Relaxed surfaces of Y5Mo2O12 (C2/m)

Miller indices refer to the conventional cell with roughly a = 12.2 Å, b = 5.7 Å, c = 7.5 Å, beta = 108.0°. A slab's termination, or an adsorbate's site, needn't be the most stable one. Unless it was free, the lattice is the bulk crystal's, which may come from another functional.

A (11-2) slab with Cl added as an adsorbate (1 Cl, 6 Mo, 36 O and 15 Y atoms, net moment 2 μB), relaxed in r2SCAN with the first 37 atoms held:
58
Lattice="6.7626 0 0 -0.1712 11.7827 0 0 0 24.1495" pbc="T T F"
O 0.461 10.74 6.437
O -0.029 7.951 6.75
O 3.108 9.833 6.767
O 3.466 2.105 7.018
O 6.662 3.945 7.072
Mo 1.413 9.075 7.092
O 2.479 7.328 7.343
Y 4.088 0.087 7.689
Y 1.362 2.404 7.73
Y 4.526 3.987 7.667
Y 0.785 5.891 7.81
Y 4.487 8.058 7.842
O 6.201 0.971 8.099
Mo 0.304 10.929 8.295
O 5.332 6.067 8.427
O 2.32 4.271 8.474
O 5.317 10.081 8.529
O 2.091 0.231 8.585
O 1.277 9.271 8.978
O 4.973 3.068 9.539
O 4.383 0.328 10.025
O 0.9 2.253 10.021
O 0.984 6.29 10.02
O 4.112 8.101 10.046
Mo 5.929 1.451 10.145
O 0.054 11.418 10.395
Y 1.771 4.27 10.698
Y 5.597 6.478 10.741
Y 1.94 8.233 10.825
Y 5.046 9.989 10.909
Y 2.28 0.414 10.951
O 3.826 5.049 11.255
Mo 4.885 3.233 11.504
O 3.151 2.431 11.629
O 6.431 4.356 11.624
O 6.531 8.365 11.603
O 2.896 10.177 11.629
O 5.834 1.612 12.1
O 2.645 7.089 12.621
O 2.006 4.48 13.072
O 5.245 10.423 13.134
O 1.729 0.43 13.154
O 5.262 6.377 13.165
Mo 3.614 5.512 13.319
O 4.611 3.752 13.577
Y 3.084 10.621 13.84
Y 2.68 2.257 13.931
Y 6.159 8.573 13.901
Y -0.013 4.576 13.995
O 1.485 9.048 14.004
Y 6.289 0.633 14.101
O 4.131 0.782 14.531
Mo 2.452 7.401 14.485
O 0.581 2.62 14.612
O 0.761 6.673 14.841
O 3.857 8.489 14.884
O 3.342 5.712 15.181
Cl 6.551 10.582 16.011

A (11-2) slab with Cl added as an adsorbate (1 Cl, 6 Mo, 36 O and 15 Y atoms, net moment 2 μB), relaxed in r2SCAN with the first 37 atoms held:
58
Lattice="6.7626 0 0 -0.1712 11.7827 0 0 0 24.1495" pbc="T T F"
O 0.461 10.74 6.437
O -0.029 7.951 6.75
O 3.108 9.833 6.767
O 3.466 2.105 7.018
O 6.662 3.945 7.072
Mo 1.413 9.075 7.092
O 2.479 7.328 7.343
Y 4.088 0.087 7.689
Y 1.362 2.404 7.73
Y 4.526 3.987 7.667
Y 0.785 5.891 7.81
Y 4.487 8.058 7.842
O 6.201 0.971 8.099
Mo 0.304 10.929 8.295
O 5.332 6.067 8.427
O 2.32 4.271 8.474
O 5.317 10.081 8.529
O 2.091 0.231 8.585
O 1.277 9.271 8.978
O 4.973 3.068 9.539
O 4.383 0.328 10.025
O 0.9 2.253 10.021
O 0.984 6.29 10.02
O 4.112 8.101 10.046
Mo 5.929 1.451 10.145
O 0.054 11.418 10.395
Y 1.771 4.27 10.698
Y 5.597 6.478 10.741
Y 1.94 8.233 10.825
Y 5.046 9.989 10.909
Y 2.28 0.414 10.951
O 3.826 5.049 11.255
Mo 4.885 3.233 11.504
O 3.151 2.431 11.629
O 6.431 4.356 11.624
O 6.531 8.365 11.603
O 2.896 10.177 11.629
O 5.819 1.592 12.097
O 2.629 7.191 12.669
O 1.992 4.519 13.114
O 1.768 0.399 13.158
O 5.237 6.37 13.152
O 5.324 10.399 13.198
Mo 3.556 5.535 13.329
O 4.578 3.751 13.555
Y 6.157 8.437 13.823
Y 3.111 10.603 13.838
Y 2.736 2.254 13.947
Y 6.33 0.668 13.972
Y 6.663 4.526 14.29
O 1.392 9.204 14.314
O 0.646 2.502 14.549
Mo 2.452 7.444 14.55
O 4.19 0.731 14.556
O 0.759 6.76 14.783
O 3.89 8.564 14.869
O 3.301 5.797 15.199
Cl 5.943 4.628 16.688

A (11-2) slab with Cl added as an adsorbate (1 Cl, 6 Mo, 36 O and 15 Y atoms, net moment 2 μB), relaxed in r2SCAN with the first 37 atoms held:
58
Lattice="6.7626 0 0 -0.1712 11.7827 0 0 0 24.1495" pbc="T T F"
O 0.461 10.74 6.437
O -0.029 7.951 6.75
O 3.108 9.833 6.767
O 3.466 2.105 7.018
O 6.662 3.945 7.072
Mo 1.413 9.075 7.092
O 2.479 7.328 7.343
Y 4.088 0.087 7.689
Y 1.362 2.404 7.73
Y 4.526 3.987 7.667
Y 0.785 5.891 7.81
Y 4.487 8.058 7.842
O 6.201 0.971 8.099
Mo 0.304 10.929 8.295
O 5.332 6.067 8.427
O 2.32 4.271 8.474
O 5.317 10.081 8.529
O 2.091 0.231 8.585
O 1.277 9.271 8.978
O 4.973 3.068 9.539
O 4.383 0.328 10.025
O 0.9 2.253 10.021
O 0.984 6.29 10.02
O 4.112 8.101 10.046
Mo 5.929 1.451 10.145
O 0.054 11.418 10.395
Y 1.771 4.27 10.698
Y 5.597 6.478 10.741
Y 1.94 8.233 10.825
Y 5.046 9.989 10.909
Y 2.28 0.414 10.951
O 3.826 5.049 11.255
Mo 4.885 3.233 11.504
O 3.151 2.431 11.629
O 6.431 4.356 11.624
O 6.531 8.365 11.603
O 2.896 10.177 11.629
O 5.841 1.61 12.102
O 2.561 7.181 12.704
O 2.025 4.458 13.082
O 5.225 6.339 13.112
O 1.76 0.417 13.168
O 5.357 10.44 13.181
Mo 3.496 5.649 13.348
O 4.593 3.746 13.533
Y 6.188 8.432 13.794
Y 3.112 10.574 13.837
Y 2.732 2.27 13.938
Y 6.32 0.67 13.977
Y -0.06 4.553 13.95
O 1.385 9.208 14.429
O 4.183 0.733 14.562
O 0.611 2.581 14.598
O 0.757 6.595 14.597
O 3.975 8.469 14.596
Mo 2.415 7.479 14.807
O 3.393 5.734 15.214
Cl 2.185 7.869 17.104

A (11-2) slab (6 Mo, 36 O and 15 Y atoms, net moment 3 μB), relaxed in r2SCAN with the first 37 atoms held:
57
Lattice="6.7626 0 0 -0.1712 11.7827 0 0 0 24.1495" pbc="T T F"
O 0.461 10.74 6.437
O -0.029 7.951 6.75
O 3.108 9.833 6.767
O 3.466 2.105 7.018
O 6.662 3.945 7.072
Mo 1.413 9.075 7.092
O 2.479 7.328 7.343
Y 4.088 0.087 7.689
Y 1.362 2.404 7.73
Y 4.526 3.987 7.667
Y 0.785 5.891 7.81
Y 4.487 8.058 7.842
O 6.201 0.971 8.099
Mo 0.304 10.929 8.295
O 5.332 6.067 8.427
O 2.32 4.271 8.474
O 5.317 10.081 8.529
O 2.091 0.231 8.585
O 1.277 9.271 8.978
O 4.973 3.068 9.539
O 4.383 0.328 10.025
O 0.9 2.253 10.021
O 0.984 6.29 10.02
O 4.112 8.101 10.046
Mo 5.929 1.451 10.145
O 0.054 11.418 10.395
Y 1.771 4.27 10.698
Y 5.597 6.478 10.741
Y 1.94 8.233 10.825
Y 5.046 9.989 10.909
Y 2.28 0.414 10.951
O 3.826 5.049 11.255
Mo 4.885 3.233 11.504
O 3.151 2.431 11.629
O 6.431 4.356 11.624
O 6.531 8.365 11.603
O 2.896 10.177 11.629
O 5.831 1.597 12.098
O 2.607 7.196 12.671
O 1.961 4.453 13.064
O 5.326 6.386 13.12
O 1.731 0.413 13.175
O 5.312 10.399 13.224
Mo 3.578 5.537 13.355
O 4.614 3.712 13.549
Y 6.157 8.408 13.808
Y 3.095 10.575 13.84
Y 2.689 2.28 13.918
Y 6.286 0.697 13.979
Y -0.036 4.598 13.96
O 1.403 9.138 14.305
O 4.151 0.74 14.577
O 0.584 2.58 14.627
Mo 2.468 7.391 14.557
O 0.773 6.634 14.883
O 3.91 8.514 14.9
O 3.42 5.726 15.211
